Relaxed structures: Al0.4375Ga0.5625Sb/In0.3125Al0.6875Sb on In0.3125Ga0.6875Sb(001)

Each layer is strained to the substrate's lattice, and an alloy is one quasirandom cell.

Bulk In0.3125Al0.6875Sb, strained in its (001) plane (11 Al, 5 In and 16 Sb atoms), relaxed in r2SCAN+rVV10:
32
Lattice="8.8247 0 0 0 8.8247 0 0 0 12.6185" pbc="T T T"
In 0.008 4.444 0.794
Al 4.407 4.443 0.788
In 0.01 8.791 0.788
In 4.405 8.795 0.783
Sb 2.29 4.414 2.442
Sb 6.534 4.509 2.383
Sb 2.208 0.002 2.519
Sb 6.619 8.732 2.462
Al 2.219 2.224 4.008
In 6.607 2.227 4.01
Al 2.219 6.603 4.005
Al 6.607 6.6 4.01
Sb 4.422 6.617 5.542
Sb 8.816 6.606 5.523
Sb 0.083 2.214 5.617
Sb 4.329 2.207 5.637
Al 4.416 4.439 7.097
Al 8.82 4.437 7.096
Al 4.415 8.797 7.099
Al 8.82 8.796 7.097
Sb 6.617 4.412 8.634
Sb 2.207 4.506 8.579
Sb 2.215 8.732 8.599
Sb 6.606 0 8.653
In 2.224 2.218 10.19
Al 6.599 2.218 10.189
Al 2.223 6.606 10.189
Al 6.602 6.606 10.184
Sb 4.403 6.535 11.734
Sb 0.009 6.616 11.656
Sb 8.74 2.206 11.755
Sb 4.496 2.29 11.832

A superlattice of the two layers (25 Al, 14 Ga, 9 In and 48 Sb atoms), relaxed in r2SCAN:
96
Lattice="8.8247 0 0 0 8.8247 0 0 0 37.0416" pbc="T T T"
Al 0.014 8.807 0.735
Al 0.016 4.429 0.768
Ga 4.395 4.429 0.778
Ga 4.395 8.808 0.774
Sb 6.617 8.823 2.248
Sb 2.213 4.435 2.293
Sb 6.609 4.413 2.257
Sb 2.203 8.801 2.283
Al 2.208 2.206 3.773
Ga 6.611 2.207 3.758
Ga 2.209 6.618 3.797
Ga 6.612 6.618 3.76
Sb 4.424 2.205 5.277
Sb 8.808 2.213 5.268
Sb 4.42 6.62 5.277
Sb 8.814 6.612 5.269
Ga 4.421 4.415 6.773
Ga 8.815 4.416 6.771
Ga 4.422 8.822 6.773
Al 8.817 8.823 6.774
Sb 2.216 0 8.271
Sb 2.206 4.412 8.268
Sb 6.617 4.42 8.283
Sb 6.609 8.816 8.286
Al 2.21 2.205 9.784
Al 6.615 2.204 9.789
Al 2.207 6.619 9.782
Ga 6.612 6.618 9.784
Sb 4.414 2.206 11.298
Sb 8.824 2.196 11.297
Sb 4.421 6.618 11.293
Sb 8.812 6.626 11.29
Ga 4.42 4.414 12.79
Al 8.819 4.414 12.79
Ga 4.42 8.822 12.797
Al 8.819 8.821 12.826
Sb 6.591 0.001 14.334
Sb 2.218 4.412 14.276
Sb 6.608 4.409 14.3
Sb 2.233 8.82 14.31
Al 2.231 2.22 15.811
Ga 6.592 2.221 15.823
Ga 2.23 6.601 15.779
Ga 6.592 6.601 15.814
Sb 0.018 6.614 17.237
Sb 8.822 2.209 17.27
Sb 4.391 6.535 17.327
Sb 4.413 2.292 17.362
In 0.023 4.425 18.964
Al 4.39 4.428 18.963
In 0.027 8.81 18.954
In 4.389 8.813 18.96
Sb 6.535 4.496 20.531
Sb 2.29 4.412 20.627
Sb 6.623 8.745 20.61
Sb 2.206 0.005 20.705
Al 6.608 6.601 22.145
Al 2.219 2.225 22.184
In 6.608 2.228 22.171
Al 2.218 6.604 22.173
Sb 4.431 6.618 23.689
Sb 8.809 6.606 23.671
Sb 0.08 2.216 23.777
Sb 4.333 2.208 23.796
Al 4.42 4.442 25.244
Al 8.818 4.441 25.243
Al 4.419 8.795 25.244
Al 8.818 8.794 25.242
Sb 2.207 4.508 26.716
Sb 2.216 8.731 26.735
Sb 6.608 0 26.793
Sb 6.618 4.413 26.776
In 2.225 2.218 28.323
Al 6.602 2.219 28.321
Al 2.223 6.607 28.32
Al 6.604 6.607 28.316
Sb 0.01 6.617 29.782
Sb 8.739 2.205 29.886
Sb 4.404 6.535 29.856
Sb 4.5 2.29 29.959
In 0.007 4.447 31.537
Al 4.412 4.446 31.522
In 0.009 8.788 31.534
In 4.41 8.793 31.521
Sb 6.53 4.52 33.123
Sb 2.298 4.417 33.169
Sb 6.616 8.722 33.208
Sb 2.215 0 33.253
Al 2.228 2.228 34.725
In 6.604 2.23 34.73
Al 2.224 6.601 34.729
Al 6.6 6.598 34.766
Sb 0.008 6.598 36.245
Sb 0.09 2.224 36.313
Sb 4.403 6.615 36.291
Sb 4.33 2.21 36.355
